Relaxed crystal structures

C2SF6 (P21/m), relaxed in r2SCAN+D4:
{"group": "P2_1/m", "cell": {"a": 5.635, "b": 7.2, "c": 6.167, "beta": 103.93}, "sites": [["C", "2e", 0.0309, 0.25, 0.1797], ["C", "2e", 0.8087, 0.25, 1.0048], ["S", "2e", 0.628, 0.25, 0.7953], ["F", "2e", 0.2338, 0.25, 0.0989], ["F", "2e", 0.6804, 0.25, 0.5563], ["F", "4f", 0.0483, 0.0999, 0.3135], ["F", "4f", 0.4328, 0.0925, 0.735]]}

CS2 (Cmce), relaxed in r2SCAN+D4:
{"group": "Cmce", "cell": {"a": 6.198, "b": 5.393, "c": 9.365}, "sites": [["C", "4a", 0, 0, 0], ["S", "8f", 0, 0.195, 0.1219]]}

SF2 (P41212), relaxed in r2SCAN+D4:
{"group": "P4_12_12", "cell": {"a": 4.006, "c": 13.436}, "sites": [["S", "4a", 0.314, 0.314, 0], ["F", "8b", 0.5048, 0.4974, 0.0902]]}

C2S4F2 (P-1), relaxed in r2SCAN+D4:
{"group": "P-1", "cell": {"a": 7.758, "b": 6.61, "c": 3.951, "alpha": 59.78, "beta": 63.55, "gamma": 67.82}, "sites": [["C", "2i", 0.9, 0.0072, 0.0204], ["S", "2i", 0.7582, 0.2777, 0.0228], ["S", "2i", 0.8437, 0.7806, 0.0546], ["F", "2i", 0.5537, 0.2359, 0.0681]]}

C2S4F2 (P-1), relaxed in PBE+D3:
{"group": "P-1", "cell": {"a": 7.833, "b": 6.683, "c": 3.943, "alpha": 58.33, "beta": 65.03, "gamma": 67.27}, "sites": [["C", "2i", 0.9023, 0.0035, 0.0194], ["S", "2i", 0.7557, 0.2738, 0.0119], ["S", "2i", 0.859, 0.7676, 0.0598], ["F", "2i", 0.5537, 0.2246, 0.0575]]}

C4S4F6 (P-1), relaxed in r2SCAN+D4:
{"group": "P-1", "cell": {"a": 10.228, "b": 4.638, "c": 4.914, "alpha": 92.75, "beta": 82.72, "gamma": 87.19}, "sites": [["C", "2i", 0.9295, 0.9743, 0.9882], ["C", "2i", 0.6615, 0.0885, 0.1612], ["S", "2i", 0.8254, 0.1905, 0.2352], ["S", "2i", 0.8886, 0.7443, 0.7568], ["F", "2i", 0.5763, 0.2453, 0.3455], ["F", "2i", 0.6411, 0.8103, 0.1938], ["F", "2i", 0.6361, 0.1529, 0.9111]]}

C4S4F6 (P-1), relaxed in r2SCAN+D4:
{"group": "P-1", "cell": {"a": 4.499, "b": 6.83, "c": 7.716, "alpha": 97.12, "beta": 105.26, "gamma": 95.25}, "sites": [["C", "2i", 1.0588, 0.9557, 0.0845], ["C", "2i", 0.0147, 0.6556, 0.2921], ["S", "2i", 0.3504, 1.0692, 0.2504], ["S", "2i", 0.8407, 0.7249, 1.0682], ["F", "2i", 0.3139, 0.6319, 0.3238], ["F", "2i", 0.8559, 0.4788, 0.2894], ["F", "2i", 0.9815, 0.7821, 0.4295]]}

S2F2 (C2), relaxed in r2SCAN+D4:
{"group": "C2", "cell": {"a": 5.507, "b": 6.819, "c": 4.509, "beta": 102.59}, "sites": [["S", "4c", 0.1705, 0, 0.0902], ["F", "4c", 0.2268, 0.1682, 0.3642]]}
